Relaxed structures: R-3m Bi(0001) on Cmc21 BaMgF4(010)

5 cells of Bi(0001) on 4 of BaMgF4(010), with [10-10] along [100]; the film is strained by +4.9% and +1.9% in the plane and −4.6% along its normal. The learned potential PET-MAD placed the film on the substrate, for up to three pairs of terminations. DFT then relaxed up to 6 Å on each side of the interface, with the rest of the substrate held and the rest of the film rigid, and the same atoms of each slab alone.

The interface (Ba24Bi30F96Mg24), relaxed in r2SCAN+rVV10:
174
Lattice="-8.217 0 0 -4.1085 -11.5293 0 0 0 46.08" pbc="T T F"
F -10.271 -7.215 7.075
F -6.163 -7.215 7.075
F -6.163 -1.45 7.075
F -2.054 -1.45 7.075
F -10.271 -10.098 7.45
F -6.163 -10.098 7.45
F -6.163 -4.333 7.45
F -2.054 -4.333 7.45
Ba -8.22 -8.638 7.939
Ba -4.111 -8.638 7.939
Ba -8.22 -2.874 7.939
Ba -4.111 -2.874 7.939
Mg -10.271 -5.923 8.516
Mg -6.162 -5.923 8.516
Mg -6.162 -0.158 8.516
Mg -2.054 -0.158 8.516
F -8.217 -5.957 8.686
F -4.109 -5.957 8.686
F -8.217 -0.193 8.686
F -4.109 -0.193 8.686
F -10.272 -7.643 9.597
F -6.163 -7.643 9.597
F -6.163 -1.878 9.597
F -2.055 -1.878 9.597
F -10.271 -10.568 10.148
F -6.163 -10.568 10.148
F -6.163 -4.804 10.148
F -2.054 -4.804 10.148
F -8.216 -8.865 10.977
F -4.108 -8.865 10.977
F -8.216 -3.1 10.977
F -4.108 -3.1 10.977
Mg -10.27 -8.839 11.119
Mg -6.161 -8.839 11.119
Mg -6.161 -3.074 11.119
Mg -2.053 -3.074 11.119
Ba -8.217 -5.778 11.947
Ba -4.108 -5.778 11.947
Ba -8.217 -0.013 11.947
Ba -4.109 -0.013 11.947
F -10.271 -7.33 12.306
F -6.163 -7.33 12.306
F -6.163 -1.566 12.306
F -2.054 -1.566 12.306
F -10.271 -10.015 12.674
F -6.163 -10.015 12.674
F -6.163 -4.25 12.674
F -2.054 -4.25 12.674
F -8.217 -7.132 14.196
F -4.109 -7.132 14.196
F -8.217 -1.368 14.196
F -4.108 -1.368 14.196
F -8.217 -10.213 14.564
F -4.109 -10.213 14.564
F -8.217 -4.448 14.564
F -4.109 -4.448 14.564
Ba -10.271 -8.66 14.923
Ba -6.163 -8.66 14.923
Ba -6.163 -2.895 14.923
Ba -2.054 -2.895 14.923
Mg -8.217 -5.96 15.749
Mg -4.109 -5.96 15.749
Mg -8.217 -0.195 15.749
Mg -4.108 -0.195 15.749
F -10.271 -5.99 15.873
F -6.163 -5.99 15.873
F -6.163 -0.225 15.873
F -2.054 -0.225 15.873
F -8.217 -7.71 16.679
F -4.109 -7.71 16.679
F -8.217 -1.945 16.679
F -4.109 -1.945 16.679
F -8.217 -10.592 17.314
F -4.109 -10.592 17.314
F -8.217 -4.828 17.314
F -4.109 -4.828 17.314
F -10.271 -8.872 18.12
F -6.163 -8.872 18.12
F -6.163 -3.107 18.12
F -2.054 -3.107 18.12
Mg -8.217 -8.842 18.244
Mg -4.109 -8.842 18.244
Mg -8.217 -3.078 18.244
Mg -4.109 -3.078 18.244
Ba -10.271 -5.778 19.07
Ba -6.163 -5.778 19.07
Ba -6.163 -0.013 19.07
Ba -2.054 -0.013 19.07
F -8.217 -7.33 19.428
F -4.109 -7.33 19.428
F -8.217 -1.566 19.428
F -4.108 -1.566 19.428
F -8.217 -10.015 19.797
F -4.109 -10.015 19.797
F -8.217 -4.25 19.797
F -4.109 -4.25 19.797
F -10.271 -7.132 21.319
F -6.163 -7.132 21.319
F -6.163 -1.368 21.319
F -2.054 -1.368 21.319
F -10.271 -10.213 21.687
F -6.163 -10.213 21.687
F -6.163 -4.448 21.687
F -2.054 -4.448 21.687
Ba -8.217 -8.668 22.071
Ba -4.108 -8.672 22.077
Ba -8.217 -2.908 22.077
Ba -4.108 -2.905 22.071
Mg -10.28 -5.956 22.868
Mg -6.152 -5.956 22.868
Mg -6.161 -0.191 22.867
Mg -2.054 -0.192 22.868
F -8.216 -5.967 23.012
F -4.107 -5.999 23.004
F -8.216 -0.227 23.016
F -4.107 -0.212 23.008
F -10.251 -7.673 23.859
F -6.181 -7.674 23.859
F -6.144 -1.907 23.862
F -2.071 -1.911 23.857
F -10.27 -10.511 24.38
F -6.16 -10.513 24.384
F -6.135 -4.748 24.382
F -2.078 -4.75 24.385
F -8.214 -8.847 25.311
F -4.106 -8.834 25.285
F -8.214 -3.072 25.264
F -4.106 -3.083 25.335
Mg -10.272 -8.817 25.484
Mg -6.156 -8.818 25.487
Mg -6.164 -3.055 25.486
Mg -2.048 -3.055 25.485
Ba -8.214 -5.8 25.962
Ba -8.213 -0.014 26.036
Ba -4.106 -0.024 26.012
Ba -4.103 -5.765 26.106
F -10.27 -7.238 26.561
F -6.157 -7.236 26.559
F -6.152 -1.476 26.563
F -2.059 -1.471 26.552
F -10.29 -10.117 26.911
F -6.138 -10.118 26.919
F -6.2 -4.359 26.913
F -2.011 -4.351 26.918
Bi -4.162 -8.32 29.483
Bi -4.164 -3.639 29.52
Bi -8.269 -10.575 29.623
Bi -8.266 -5.988 29.649
Bi -8.269 -1.408 29.591
Bi -11.018 -10.593 31.107
Bi -6.834 -8.289 31.124
Bi -2.829 -5.992 31.074
Bi -6.849 -3.675 31.131
Bi -2.776 -1.378 31.128
Bi -5.513 -10.587 33.461
Bi -9.627 -8.278 33.451
Bi -5.511 -5.975 33.463
Bi -1.409 -3.67 33.453
Bi -5.515 -1.361 33.461
Bi -8.242 -10.588 34.994
Bi -4.133 -8.282 34.994
Bi -8.241 -5.976 34.994
Bi -4.133 -3.671 34.994
Bi -8.242 -1.365 34.994
Bi -10.938 -10.57 37.473
Bi -6.83 -8.264 37.473
Bi -2.721 -5.958 37.473
Bi -6.83 -3.652 37.473
Bi -2.721 -1.346 37.473
Bi -5.44 -10.572 38.998
Bi -9.548 -8.266 38.998
Bi -5.44 -5.96 38.998
Bi -1.331 -3.655 38.998
Bi -5.44 -1.349 38.998

The strained slab of R-3m Bi(0001) alone (Bi30), relaxed in r2SCAN+rVV10:
30
Lattice="-8.217 0 0 -4.1085 -11.5293 0 0 0 23.04" pbc="T T F"
Bi -8.251 -10.599 6.783
Bi -4.143 -8.293 6.783
Bi -8.251 -5.987 6.783
Bi -4.143 -3.681 6.783
Bi -8.251 -1.375 6.784
Bi -10.984 -10.598 8.345
Bi -6.875 -8.292 8.345
Bi -2.767 -5.987 8.345
Bi -6.875 -3.681 8.345
Bi -2.767 -1.375 8.345
Bi -5.476 -10.592 10.729
Bi -9.584 -8.286 10.73
Bi -5.476 -5.98 10.729
Bi -1.367 -3.674 10.73
Bi -5.476 -1.368 10.729
Bi -8.202 -10.594 12.267
Bi -4.094 -8.288 12.267
Bi -8.202 -5.982 12.267
Bi -4.094 -3.677 12.267
Bi -8.202 -1.371 12.267
Bi -10.899 -10.576 14.746
Bi -6.79 -8.27 14.746
Bi -2.682 -5.964 14.746
Bi -6.79 -3.659 14.746
Bi -2.682 -1.353 14.746
Bi -5.401 -10.578 16.271
Bi -9.509 -8.273 16.271
Bi -5.401 -5.967 16.271
Bi -9.509 -3.661 16.271
Bi -5.401 -1.355 16.271
